Relaxed structures from a DFT study of the reaction AsH3(g) → AsH2* + H* (dissociative adsorption) at neighbouring atoms of two dimers in one row (bare Ge and bare Ge) on clean Ge(001)-2×1

They can include metastable forms and reference structures, such as a clean host or a free molecule. Learned potentials proposed many of the starting structures, and made any amorphous part.

A slab (AsGe112H35), relaxed in r2SCAN+rVV10 with the first 64 atoms held:
148
Lattice="16.001 0 0 0 16.001 0 0 0 25" pbc="T T F"
H 2 0.829 6
H 6 0.829 6
H 10.001 0.829 6
H 14.001 0.829 6
H 2 3.171 6
H 6 3.171 6
H 10.001 3.171 6
H 14.001 3.171 6
H 2 4.829 6
H 6 4.829 6
H 10.001 4.829 6
H 14.001 4.829 6
H 2 7.171 6
H 6 7.171 6
H 10.001 7.171 6
H 14.001 7.171 6
H 2 8.83 6
H 6 8.83 6
H 10.001 8.83 6
H 14.001 8.83 6
H 2 11.172 6
H 6 11.172 6
H 10.001 11.172 6
H 14.001 11.172 6
H 2 12.83 6
H 6 12.83 6
H 10.001 12.83 6
H 14.001 12.83 6
H 2 15.172 6
H 6 15.172 6
H 10.001 15.172 6
H 14.001 15.172 6
Ge 2 2 7
Ge 6 2 7
Ge 10.001 2 7
Ge 14.001 2 7
Ge 2 6 7
Ge 6 6 7
Ge 10.001 6 7
Ge 14.001 6 7
Ge 2 10.001 7
Ge 6 10.001 7
Ge 10.001 10.001 7
Ge 14.001 10.001 7
Ge 2 14.001 7
Ge 6 14.001 7
Ge 10.001 14.001 7
Ge 14.001 14.001 7
Ge 0 2 8.414
Ge 4 2 8.414
Ge 8.001 2 8.414
Ge 12.001 2 8.414
Ge 0 6 8.414
Ge 4 6 8.414
Ge 8.001 6 8.414
Ge 12.001 6 8.414
Ge 0 10.001 8.414
Ge 4 10.001 8.414
Ge 8.001 10.001 8.414
Ge 12.001 10.001 8.414
Ge 0 14.001 8.414
Ge 4 14.001 8.414
Ge 8.001 14.001 8.414
Ge 12.001 14.001 8.414
Ge 4.064 0 9.824
Ge 7.989 0 9.824
Ge 12.061 0 9.825
Ge 15.986 0 9.826
Ge 4.014 4 9.824
Ge 7.945 4 9.825
Ge 12.018 3.997 9.82
Ge 15.936 4.001 9.826
Ge 4.061 8 9.822
Ge 7.989 8.001 9.822
Ge 12.059 8 9.823
Ge 15.983 8.001 9.826
Ge 4.014 12.001 9.824
Ge 7.945 12.001 9.825
Ge 12.019 12.004 9.82
Ge 15.936 12 9.826
Ge 2.032 0.001 11.144
Ge 10.031 -0.001 11.149
Ge 1.968 4 11.146
Ge 9.981 3.996 11.144
Ge 2.029 8.001 11.142
Ge 10.03 8 11.145
Ge 1.968 12.001 11.145
Ge 9.982 12.002 11.143
Ge 6.032 0 11.329
Ge 14.028 0 11.332
Ge 5.972 3.999 11.326
Ge 13.967 4.003 11.333
Ge 6.029 8.001 11.323
Ge 14.024 8.001 11.33
Ge 5.973 12.003 11.326
Ge 13.968 11.999 11.334
Ge 1.997 2 12.536
Ge 10 1.998 12.538
Ge 1.995 6.003 12.533
Ge 9.996 5.991 12.517
Ge 1.995 9.999 12.534
Ge 9.995 10.009 12.519
Ge 1.998 14.001 12.534
Ge 10 14 12.534
Ge 6.001 2.001 12.789
Ge 13.993 2.001 12.793
Ge 6.002 6.001 12.783
Ge 13.979 6.005 12.798
Ge 6.002 10.001 12.782
Ge 13.979 9.997 12.797
Ge 6.001 14.001 12.791
Ge 13.993 14.001 12.795
Ge 3.914 1.872 14.127
Ge 11.907 1.874 14.138
Ge 0.082 2.126 14.128
Ge 8.084 2.131 14.132
Ge 0.078 5.868 14.125
Ge 8.11 5.873 14.076
Ge 3.915 6.126 14.121
Ge 11.886 6.147 14.137
Ge 3.916 9.879 14.121
Ge 11.886 9.858 14.138
Ge 0.077 10.131 14.125
Ge 8.109 10.13 14.076
Ge 0.083 13.871 14.128
Ge 8.087 13.872 14.13
Ge 3.913 14.133 14.127
Ge 11.905 14.131 14.137
Ge 0.983 -0.002 14.916
Ge 8.987 0.002 14.922
Ge 3.013 4 14.913
Ge 10.997 4.007 14.903
Ge 0.97 7.999 14.918
Ge 3.012 12.005 14.913
Ge 10.999 11.998 14.905
Ge 8.881 8.002 15.074
Ge 3.376 0.002 15.74
Ge 11.377 0.002 15.747
Ge 0.623 3.999 15.738
Ge 8.613 4.02 15.715
Ge 3.369 8.003 15.72
Ge 0.622 11.999 15.738
Ge 8.613 11.983 15.716
Ge 11.367 8.002 15.793
H 5.998 8.014 16.922
As 7.487 7.986 17.182
H 7.565 6.805 18.106
H 7.597 9.103 18.181

A slab (AsGe112H35), relaxed in r2SCAN+rVV10 with the first 64 atoms held:
148
Lattice="16.001 0 0 0 16.001 0 0 0 25" pbc="T T F"
H 2 0.829 6
H 6 0.829 6
H 10.001 0.829 6
H 14.001 0.829 6
H 2 3.171 6
H 6 3.171 6
H 10.001 3.171 6
H 14.001 3.171 6
H 2 4.829 6
H 6 4.829 6
H 10.001 4.829 6
H 14.001 4.829 6
H 2 7.171 6
H 6 7.171 6
H 10.001 7.171 6
H 14.001 7.171 6
H 2 8.83 6
H 6 8.83 6
H 10.001 8.83 6
H 14.001 8.83 6
H 2 11.172 6
H 6 11.172 6
H 10.001 11.172 6
H 14.001 11.172 6
H 2 12.83 6
H 6 12.83 6
H 10.001 12.83 6
H 14.001 12.83 6
H 2 15.172 6
H 6 15.172 6
H 10.001 15.172 6
H 14.001 15.172 6
Ge 2 2 7
Ge 6 2 7
Ge 10.001 2 7
Ge 14.001 2 7
Ge 2 6 7
Ge 6 6 7
Ge 10.001 6 7
Ge 14.001 6 7
Ge 2 10.001 7
Ge 6 10.001 7
Ge 10.001 10.001 7
Ge 14.001 10.001 7
Ge 2 14.001 7
Ge 6 14.001 7
Ge 10.001 14.001 7
Ge 14.001 14.001 7
Ge 0 2 8.414
Ge 4 2 8.414
Ge 8.001 2 8.414
Ge 12.001 2 8.414
Ge 0 6 8.414
Ge 4 6 8.414
Ge 8.001 6 8.414
Ge 12.001 6 8.414
Ge 0 10.001 8.414
Ge 4 10.001 8.414
Ge 8.001 10.001 8.414
Ge 12.001 10.001 8.414
Ge 0 14.001 8.414
Ge 4 14.001 8.414
Ge 8.001 14.001 8.414
Ge 12.001 14.001 8.414
Ge 4.064 0 9.824
Ge 7.988 0 9.825
Ge 12.062 0 9.824
Ge 15.986 0 9.825
Ge 4.013 4 9.825
Ge 7.94 4.001 9.826
Ge 12.015 3.997 9.821
Ge 15.936 4.001 9.825
Ge 4.062 8 9.823
Ge 7.988 8.001 9.824
Ge 12.063 8 9.821
Ge 15.986 8.001 9.826
Ge 4.014 12.001 9.825
Ge 7.941 12.001 9.826
Ge 12.016 12.004 9.82
Ge 15.937 12.001 9.825
Ge 2.032 0.001 11.144
Ge 10.031 0 11.148
Ge 1.967 4.001 11.146
Ge 9.976 3.997 11.143
Ge 2.032 8.001 11.144
Ge 10.034 8 11.141
Ge 1.968 12 11.146
Ge 9.977 12.002 11.141
Ge 6.031 0 11.331
Ge 14.028 0 11.331
Ge 5.97 4.001 11.331
Ge 13.967 4.001 11.329
Ge 6.029 8 11.327
Ge 14.027 8.001 11.329
Ge 5.971 12.001 11.331
Ge 13.968 12.001 11.329
Ge 1.997 2 12.535
Ge 9.999 1.999 12.538
Ge 1.998 6.002 12.535
Ge 9.997 5.996 12.521
Ge 1.999 9.999 12.537
Ge 9.999 10.004 12.52
Ge 1.998 14.002 12.532
Ge 9.999 13.999 12.534
Ge 6 2.001 12.791
Ge 13.995 2.001 12.791
Ge 5.998 6.003 12.791
Ge 13.985 6.001 12.79
Ge 5.999 9.999 12.789
Ge 13.986 10 12.789
Ge 6 14 12.793
Ge 13.995 14 12.793
Ge 3.912 1.872 14.128
Ge 11.909 1.876 14.134
Ge 0.083 2.125 14.127
Ge 8.084 2.133 14.134
Ge 0.077 5.866 14.123
Ge 8.103 5.876 14.095
Ge 3.911 6.13 14.132
Ge 11.897 6.142 14.13
Ge 3.913 9.875 14.133
Ge 11.898 9.863 14.13
Ge 0.076 10.131 14.122
Ge 8.105 10.127 14.091
Ge 0.085 13.87 14.126
Ge 8.087 13.869 14.132
Ge 3.911 14.132 14.127
Ge 11.907 14.13 14.133
Ge 8.986 0.002 14.92
Ge 3.01 4 14.916
Ge 11.003 4.009 14.909
Ge 0.964 7.998 14.909
Ge 3.01 12.004 14.915
Ge 11.004 11.997 14.91
Ge 0.984 15.998 14.915
Ge 8.938 8.002 14.988
Ge 3.375 0.001 15.741
Ge 11.377 0.002 15.744
Ge 0.618 3.999 15.738
Ge 8.615 4.02 15.728
Ge 3.35 8.001 15.736
Ge 0.619 11.998 15.736
Ge 8.615 11.981 15.727
Ge 11.389 8.003 15.776
H 6.381 9.048 16.629
H 6.446 6.873 16.749
H 8.314 8.031 16.971
As 6.895 8.027 17.625

A slab (AsGe112H35), relaxed in r2SCAN+rVV10 with the first 64 atoms held:
148
Lattice="16.001 0 0 0 16.001 0 0 0 25" pbc="T T F"
H 2 0.829 6
H 6 0.829 6
H 10.001 0.829 6
H 14.001 0.829 6
H 2 3.171 6
H 6 3.171 6
H 10.001 3.171 6
H 14.001 3.171 6
H 2 4.829 6
H 6 4.829 6
H 10.001 4.829 6
H 14.001 4.829 6
H 2 7.171 6
H 6 7.171 6
H 10.001 7.171 6
H 14.001 7.171 6
H 2 8.83 6
H 6 8.83 6
H 10.001 8.83 6
H 14.001 8.83 6
H 2 11.172 6
H 6 11.172 6
H 10.001 11.172 6
H 14.001 11.172 6
H 2 12.83 6
H 6 12.83 6
H 10.001 12.83 6
H 14.001 12.83 6
H 2 15.172 6
H 6 15.172 6
H 10.001 15.172 6
H 14.001 15.172 6
Ge 2 2 7
Ge 6 2 7
Ge 10.001 2 7
Ge 14.001 2 7
Ge 2 6 7
Ge 6 6 7
Ge 10.001 6 7
Ge 14.001 6 7
Ge 2 10.001 7
Ge 6 10.001 7
Ge 10.001 10.001 7
Ge 14.001 10.001 7
Ge 2 14.001 7
Ge 6 14.001 7
Ge 10.001 14.001 7
Ge 14.001 14.001 7
Ge 0 2 8.414
Ge 4 2 8.414
Ge 8.001 2 8.414
Ge 12.001 2 8.414
Ge 0 6 8.414
Ge 4 6 8.414
Ge 8.001 6 8.414
Ge 12.001 6 8.414
Ge 0 10.001 8.414
Ge 4 10.001 8.414
Ge 8.001 10.001 8.414
Ge 12.001 10.001 8.414
Ge 0 14.001 8.414
Ge 4 14.001 8.414
Ge 8.001 14.001 8.414
Ge 12.001 14.001 8.414
Ge 4.058 0.001 9.821
Ge 7.992 0.002 9.824
Ge 12.06 0.001 9.825
Ge 15.979 -0.001 9.827
Ge 4.018 4 9.829
Ge 7.941 4 9.825
Ge 12.014 4 9.823
Ge 15.938 4 9.822
Ge 4.058 7.999 9.822
Ge 7.991 7.998 9.823
Ge 12.06 7.999 9.825
Ge 15.978 8.002 9.827
Ge 4.009 12 9.825
Ge 7.955 12.001 9.817
Ge 12.02 12.001 9.823
Ge 15.931 12.001 9.824
Ge 2.028 0 11.142
Ge 1.968 3.999 11.143
Ge 9.97 4 11.148
Ge 2.028 7.999 11.142
Ge 1.962 11.999 11.145
Ge 9.977 12 11.146
Ge 10.03 0.001 11.152
Ge 10.029 8.001 11.151
Ge 6.029 0.011 11.319
Ge 5.978 4 11.338
Ge 13.972 4 11.328
Ge 6.03 7.988 11.319
Ge 14.023 8.015 11.339
Ge 5.983 12 11.31
Ge 13.973 12.001 11.339
Ge 14.023 15.986 11.339
Ge 1.999 1.999 12.534
Ge 10.014 2.004 12.54
Ge 2 6 12.531
Ge 10.013 5.998 12.536
Ge 1.99 9.997 12.535
Ge 10.073 9.998 12.523
Ge 1.99 14.002 12.533
Ge 10.073 14.003 12.522
Ge 6.008 1.997 12.802
Ge 14.004 1.998 12.782
Ge 6.008 6.002 12.804
Ge 14.003 6.003 12.783
Ge 5.977 9.999 12.763
Ge 13.96 10.006 12.813
Ge 5.976 14.002 12.764
Ge 13.96 13.995 12.815
Ge 3.912 1.873 14.129
Ge 11.93 1.871 14.136
Ge 0.083 2.127 14.125
Ge 8.103 2.144 14.141
Ge 0.085 5.872 14.123
Ge 8.104 5.856 14.139
Ge 3.911 6.13 14.128
Ge 11.927 6.133 14.134
Ge 3.906 9.87 14.13
Ge 8.095 9.983 14.056
Ge 0.067 10.133 14.12
Ge 0.068 13.869 14.12
Ge 8.095 14.019 14.056
Ge 3.905 14.136 14.13
Ge 11.883 10.041 14.175
Ge 11.882 13.964 14.175
Ge 9.096 0.06 14.936
Ge 3.008 4.001 14.915
Ge 11.033 4.001 14.924
Ge 9.097 7.94 14.935
Ge 0.969 8.007 14.914
Ge 3.005 12.002 14.908
Ge 0.969 15.994 14.916
Ge 9.077 12.001 15.096
Ge 3.366 0.006 15.74
Ge 0.617 4 15.737
Ge 3.365 7.997 15.739
Ge 11.466 8.055 15.699
Ge 0.62 12 15.729
Ge 11.539 12.003 15.738
Ge 11.466 15.949 15.698
Ge 8.64 4.001 15.756
H 6.28 12 17.226
As 7.782 11.999 17.302
H 7.97 10.852 18.256
H 7.971 13.141 18.262

A slab (AsGe112H37), relaxed in r2SCAN+rVV10 with the first 64 atoms held:
150
Lattice="16.001 0 0 0 16.001 0 0 0 25" pbc="T T F"
H 2 0.829 6
H 6 0.829 6
H 10.001 0.829 6
H 14.001 0.829 6
H 2 3.171 6
H 6 3.171 6
H 10.001 3.171 6
H 14.001 3.171 6
H 2 4.829 6
H 6 4.829 6
H 10.001 4.829 6
H 14.001 4.829 6
H 2 7.171 6
H 6 7.171 6
H 10.001 7.171 6
H 14.001 7.171 6
H 2 8.83 6
H 6 8.83 6
H 10.001 8.83 6
H 14.001 8.83 6
H 2 11.172 6
H 6 11.172 6
H 10.001 11.172 6
H 14.001 11.172 6
H 2 12.83 6
H 6 12.83 6
H 10.001 12.83 6
H 14.001 12.83 6
H 2 15.172 6
H 6 15.172 6
H 10.001 15.172 6
H 14.001 15.172 6
Ge 2 2 7
Ge 6 2 7
Ge 10.001 2 7
Ge 14.001 2 7
Ge 2 6 7
Ge 6 6 7
Ge 10.001 6 7
Ge 14.001 6 7
Ge 2 10.001 7
Ge 6 10.001 7
Ge 10.001 10.001 7
Ge 14.001 10.001 7
Ge 2 14.001 7
Ge 6 14.001 7
Ge 10.001 14.001 7
Ge 14.001 14.001 7
Ge 0 2 8.414
Ge 4 2 8.414
Ge 8.001 2 8.414
Ge 12.001 2 8.414
Ge 0 6 8.414
Ge 4 6 8.414
Ge 8.001 6 8.414
Ge 12.001 6 8.414
Ge 0 10.001 8.414
Ge 4 10.001 8.414
Ge 8.001 10.001 8.414
Ge 12.001 10.001 8.414
Ge 0 14.001 8.414
Ge 4 14.001 8.414
Ge 8.001 14.001 8.414
Ge 12.001 14.001 8.414
Ge 4.059 0.001 9.821
Ge 7.986 0.004 9.822
Ge 12.058 0.001 9.825
Ge 15.981 0 9.829
Ge 4.018 4 9.827
Ge 7.943 3.999 9.825
Ge 12.015 3.996 9.821
Ge 15.942 4 9.822
Ge 4.06 7.999 9.823
Ge 7.981 7.999 9.819
Ge 12.048 8 9.822
Ge 15.984 8.001 9.828
Ge 4.015 12 9.826
Ge 7.953 12.001 9.822
Ge 12.022 12.002 9.819
Ge 15.94 12.002 9.824
Ge 2.029 0 11.144
Ge 10.025 -0.001 11.147
Ge 1.97 4 11.144
Ge 9.976 4 11.146
Ge 2.031 8 11.147
Ge 10.016 8.002 11.143
Ge 1.969 12 11.147
Ge 9.986 11.999 11.141
Ge 6.027 0.007 11.321
Ge 5.976 4.006 11.335
Ge 13.973 3.995 11.323
Ge 6.026 7.993 11.328
Ge 14.017 8.006 11.325
Ge 5.983 11.996 11.321
Ge 13.974 12.007 11.33
Ge 14.022 15.994 11.338
Ge 1.999 2 12.534
Ge 10.002 2 12.544
Ge 2.001 5.999 12.537
Ge 9.967 5.996 12.513
Ge 2 10 12.54
Ge 10.004 10.001 12.505
Ge 1.999 14.002 12.535
Ge 10.036 14.004 12.512
Ge 5.997 2.001 12.791
Ge 14.003 2.001 12.792
Ge 6.016 6 12.805
Ge 14.012 5.999 12.775
Ge 5.999 10 12.781
Ge 14.001 10.002 12.788
Ge 5.986 14.003 12.77
Ge 13.982 14 12.809
Ge 3.911 1.874 14.129
Ge 11.921 1.858 14.145
Ge 0.088 2.127 14.13
Ge 8.079 2.15 14.142
Ge 0.087 5.868 14.132
Ge 8.122 5.907 14.114
Ge 11.902 6.027 14.073
Ge 3.919 6.132 14.128
Ge 3.919 9.871 14.133
Ge 8.119 9.998 14.056
Ge 11.881 10.006 14.069
Ge 0.084 10.13 14.133
Ge 0.082 13.868 14.127
Ge 8.097 13.978 14.062
Ge 3.913 14.133 14.131
Ge 11.874 14.092 14.123
Ge 9.04 0.053 14.936
Ge 3.014 4.005 14.917
Ge 10.955 3.953 14.939
Ge 0.984 8 14.919
Ge 3.018 12.001 14.916
Ge 0.985 15.996 14.914
Ge 8.696 7.975 15.32
Ge 11.197 8.014 15.33
Ge 8.785 11.991 15.326
Ge 11.279 12.028 15.313
Ge 3.377 0.004 15.744
Ge 0.621 3.996 15.745
Ge 8.574 4.032 15.74
Ge 3.378 7.998 15.744
Ge 0.627 12.002 15.744
Ge 11.422 15.976 15.739
H 11.75 7.99 16.767
H 8.22 12.014 16.756
H 11.778 11.991 16.769
H 6.457 7.911 17.172
As 7.893 8.156 17.621
H 8.111 6.67 17.865

A slab (AsGe112H35), relaxed in r2SCAN+rVV10 with the first 64 atoms held:
148
Lattice="16.001 0 0 0 16.001 0 0 0 25" pbc="T T F"
H 2 0.829 6
H 6 0.829 6
H 10.001 0.829 6
H 14.001 0.829 6
H 2 3.171 6
H 6 3.171 6
H 10.001 3.171 6
H 14.001 3.171 6
H 2 4.829 6
H 6 4.829 6
H 10.001 4.829 6
H 14.001 4.829 6
H 2 7.171 6
H 6 7.171 6
H 10.001 7.171 6
H 14.001 7.171 6
H 2 8.83 6
H 6 8.83 6
H 10.001 8.83 6
H 14.001 8.83 6
H 2 11.172 6
H 6 11.172 6
H 10.001 11.172 6
H 14.001 11.172 6
H 2 12.83 6
H 6 12.83 6
H 10.001 12.83 6
H 14.001 12.83 6
H 2 15.172 6
H 6 15.172 6
H 10.001 15.172 6
H 14.001 15.172 6
Ge 2 2 7
Ge 6 2 7
Ge 10.001 2 7
Ge 14.001 2 7
Ge 2 6 7
Ge 6 6 7
Ge 10.001 6 7
Ge 14.001 6 7
Ge 2 10.001 7
Ge 6 10.001 7
Ge 10.001 10.001 7
Ge 14.001 10.001 7
Ge 2 14.001 7
Ge 6 14.001 7
Ge 10.001 14.001 7
Ge 14.001 14.001 7
Ge 0 2 8.414
Ge 4 2 8.414
Ge 8.001 2 8.414
Ge 12.001 2 8.414
Ge 0 6 8.414
Ge 4 6 8.414
Ge 8.001 6 8.414
Ge 12.001 6 8.414
Ge 0 10.001 8.414
Ge 4 10.001 8.414
Ge 8.001 10.001 8.414
Ge 12.001 10.001 8.414
Ge 0 14.001 8.414
Ge 4 14.001 8.414
Ge 8.001 14.001 8.414
Ge 12.001 14.001 8.414
Ge 4.055 0.002 9.817
Ge 7.981 -0.001 9.821
Ge 12.062 0 9.822
Ge 15.987 0.002 9.821
Ge 4.015 4.001 9.828
Ge 7.942 4 9.829
Ge 12.011 3.995 9.825
Ge 15.935 4.001 9.825
Ge 4.064 7.999 9.822
Ge 7.991 8.004 9.833
Ge 12.06 8.002 9.826
Ge 15.99 7.999 9.825
Ge 4.013 12 9.824
Ge 7.943 12 9.821
Ge 12.022 12.002 9.818
Ge 15.94 12 9.823
Ge 2.028 0.003 11.143
Ge 10.027 0.006 11.139
Ge 1.966 4.003 11.145
Ge 2.035 7.998 11.144
Ge 1.969 11.997 11.146
Ge 9.981 11.981 11.134
Ge 9.974 4.006 11.153
Ge 10.04 7.987 11.163
Ge 6.018 0.015 11.317
Ge 14.031 0.011 11.324
Ge 5.973 4.015 11.336
Ge 13.966 4.006 11.33
Ge 6.025 7.988 11.329
Ge 14.031 7.99 11.324
Ge 5.975 11.991 11.325
Ge 13.972 11.996 11.328
Ge 1.995 2.002 12.534
Ge 10.002 1.992 12.54
Ge 1.997 6.001 12.541
Ge 1.997 9.997 12.537
Ge 9.974 10.008 12.538
Ge 1.996 14.002 12.528
Ge 9.997 13.988 12.5
Ge 9.971 5.988 12.55
Ge 5.99 2.008 12.787
Ge 13.995 2.006 12.791
Ge 6.021 6.004 12.817
Ge 13.974 6 12.8
Ge 5.984 9.991 12.784
Ge 13.997 9.99 12.781
Ge 5.959 14.01 12.757
Ge 14.013 14.008 12.773
Ge 3.906 1.88 14.129
Ge 11.908 1.897 14.135
Ge 0.08 2.135 14.129
Ge 8.07 2.178 14.131
Ge 0.071 5.869 14.123
Ge 8.119 5.946 14.135
Ge 3.918 6.136 14.132
Ge 11.887 6.154 14.141
Ge 11.912 9.8 14.118
Ge 3.909 9.864 14.136
Ge 8.082 9.931 14.085
Ge 0.078 10.123 14.123
Ge 0.087 13.875 14.123
Ge 8.057 14.008 14.055
Ge 3.898 14.134 14.131
Ge 11.917 14.162 14.089
Ge 0.981 0.007 14.913
Ge 9.007 0.079 14.932
Ge 3.009 4.011 14.917
Ge 10.984 4.027 14.908
Ge 0.973 7.994 14.916
Ge 3.009 11.996 14.91
Ge 11.199 11.982 14.882
Ge 8.727 11.985 15.262
Ge 8.794 7.966 15.378
Ge 3.372 0.008 15.744
Ge 11.401 0.008 15.739
Ge 0.617 4.005 15.741
Ge 8.605 4.047 15.724
Ge 0.616 11.998 15.733
Ge 3.364 7.996 15.75
Ge 11.348 7.993 15.791
H 8.401 12.039 16.763
H 6.308 7.868 16.942
As 7.676 8.142 17.556
H 7.89 6.664 17.843
